Relaxed structures: P63mc AlN(11-20) on F-43m BN(100)

1 cell of AlN(11-20) on 4 of BN(100), with [0001] along [01-1]; the film is strained by +2.7% and −5.0% in the plane and +1.3% along its normal. The learned potential PET-MAD placed the film on the substrate, for up to three pairs of terminations. DFT then relaxed up to 6 Å on each side of the interface, with the rest of the substrate held and the rest of the film rigid, and the same atoms of each slab alone.

The interface (24 Al, 32 B and 56 N atoms), relaxed in r2SCAN+rVV10:
112
Lattice="0 5.1061 0 -5.1061 0 0 0 0 46.08" pbc="T T F"
B -0.003 0.002 7.035
B -2.556 2.555 7.035
N -2.554 1.286 7.415
N -0.001 1.27 7.418
N -2.554 3.823 7.418
N -0.001 3.839 7.415
B -3.83 1.277 8.323
B -1.276 1.277 8.323
B -3.829 3.831 8.323
B -1.277 3.83 8.323
N -3.817 0 9.23
N -1.289 0 9.23
N -3.842 2.553 9.23
N -1.264 2.553 9.23
B -2.552 0.001 10.137
B 0 0 10.137
B -5.105 2.554 10.137
B -2.553 2.553 10.137
N -2.553 1.276 11.027
N 0 1.276 11.027
N -2.553 3.83 11.027
N 0 3.83 11.027
B -3.83 1.276 11.929
B -1.276 1.276 11.929
B -3.83 3.83 11.929
B -1.276 3.83 11.929
N -3.83 0 12.832
N -1.276 0 12.832
N -3.83 2.553 12.832
N -1.276 2.553 12.832
B -2.553 0 13.735
B 0 0 13.735
B -2.553 2.553 13.735
B 0 2.553 13.735
N -2.553 1.276 14.637
N 0 1.276 14.637
N -2.553 3.83 14.637
N 0 3.83 14.637
B -3.83 1.276 15.54
B -1.276 1.276 15.54
B -3.83 3.83 15.54
B -1.276 3.83 15.54
N -3.83 0 16.443
N -1.276 0 16.443
N -3.83 2.553 16.443
N -1.276 2.553 16.443
B -0.015 0.002 17.343
B -2.539 2.554 17.343
B -0.013 2.552 17.344
B -2.54 5.104 17.344
N -2.532 1.283 18.246
N -0.017 1.272 18.245
N -2.537 3.824 18.245
N -0.021 3.838 18.246
B -3.82 1.284 19.095
B -3.839 3.837 19.096
B -1.281 1.249 19.202
B -1.272 3.802 19.202
N -3.804 0.041 19.962
N -3.856 2.594 19.962
N -1.264 2.532 20.163
N -1.289 5.085 20.164
B -5.053 2.361 20.738
B -2.607 4.914 20.738
Al -2.849 2.522 21.663
Al -4.811 5.075 21.663
N -4.679 1.818 22.001
N -2.98 4.371 22.001
N -2.156 1.86 23.35
N -0.398 4.413 23.35
Al -0.43 2.52 23.461
Al -2.123 5.073 23.461
Al -2.969 2.504 24.942
Al -4.69 5.057 24.943
N -4.713 1.861 24.993
N -2.947 4.414 24.994
N -2.162 1.865 26.531
Al -0.414 2.507 26.549
N -0.391 4.418 26.532
Al -2.138 5.06 26.55
N -4.711 1.863 28.112
Al -2.966 2.505 28.112
N -2.948 4.416 28.114
Al -4.693 5.058 28.114
N -2.158 1.863 29.682
Al -0.413 2.505 29.682
N -0.395 4.416 29.685
Al -2.14 5.058 29.685
N -4.711 1.863 31.253
Al -2.966 2.505 31.253
N -2.948 4.416 31.255
Al -4.693 5.058 31.255
N -2.158 1.863 32.823
Al -0.413 2.505 32.823
N -0.395 4.416 32.825
Al -2.14 5.058 32.825
N -4.712 1.86 34.39
Al -2.969 2.506 34.388
N -2.947 4.413 34.391
Al -4.689 5.059 34.39
Al -0.42 2.506 35.943
Al -2.132 5.06 35.943
N -2.168 1.865 35.962
N -0.385 4.417 35.963
N -4.714 1.85 37.53
N -2.945 4.402 37.528
Al -2.981 2.492 37.566
Al -4.678 5.046 37.567
Al -1.992 0.053 38.918
Al -0.561 2.605 38.921
N -2.16 1.821 39.086
N -0.394 4.373 39.086

The strained slab of P63mc AlN(11-20) alone (24 Al and 24 N atoms), relaxed in r2SCAN+rVV10:
48
Lattice="0 5.1061 0 -5.1061 0 0 0 0 30.24" pbc="T T F"
N -4.716 1.832 6.48
N -2.944 4.385 6.48
Al -4.548 0.059 6.647
Al -3.112 2.612 6.647
N -2.164 1.856 8.047
Al -0.428 2.497 8.007
N -0.39 4.409 8.048
Al -2.126 5.05 8.007
N -4.723 1.87 9.616
Al -2.973 2.51 9.631
N -2.936 4.423 9.617
Al -4.687 5.063 9.631
N -2.162 1.867 11.194
Al -0.415 2.509 11.19
N -0.392 4.42 11.195
Al -2.139 5.062 11.191
N -4.712 1.869 12.763
Al -2.966 2.511 12.763
N -2.948 4.422 12.765
Al -4.693 5.064 12.765
N -2.159 1.869 14.333
Al -0.413 2.511 14.334
N -0.395 4.422 14.336
Al -2.14 5.064 14.336
N -4.712 1.869 15.904
Al -2.966 2.511 15.904
N -2.948 4.422 15.906
Al -4.693 5.064 15.906
N -2.159 1.869 17.474
Al -0.413 2.511 17.474
N -0.395 4.422 17.477
Al -2.14 5.064 17.477
N -4.712 1.867 19.041
Al -2.969 2.512 19.039
N -2.947 4.419 19.042
Al -4.69 5.066 19.041
N -2.168 1.871 20.613
Al -0.421 2.513 20.594
N -0.385 4.424 20.614
Al -2.133 5.066 20.594
N -4.714 1.857 22.181
Al -2.982 2.498 22.217
N -2.946 4.409 22.179
Al -4.678 5.052 22.218
Al -1.992 0.06 23.569
Al -0.562 2.612 23.572
N -2.161 1.828 23.737
N -0.394 4.38 23.737
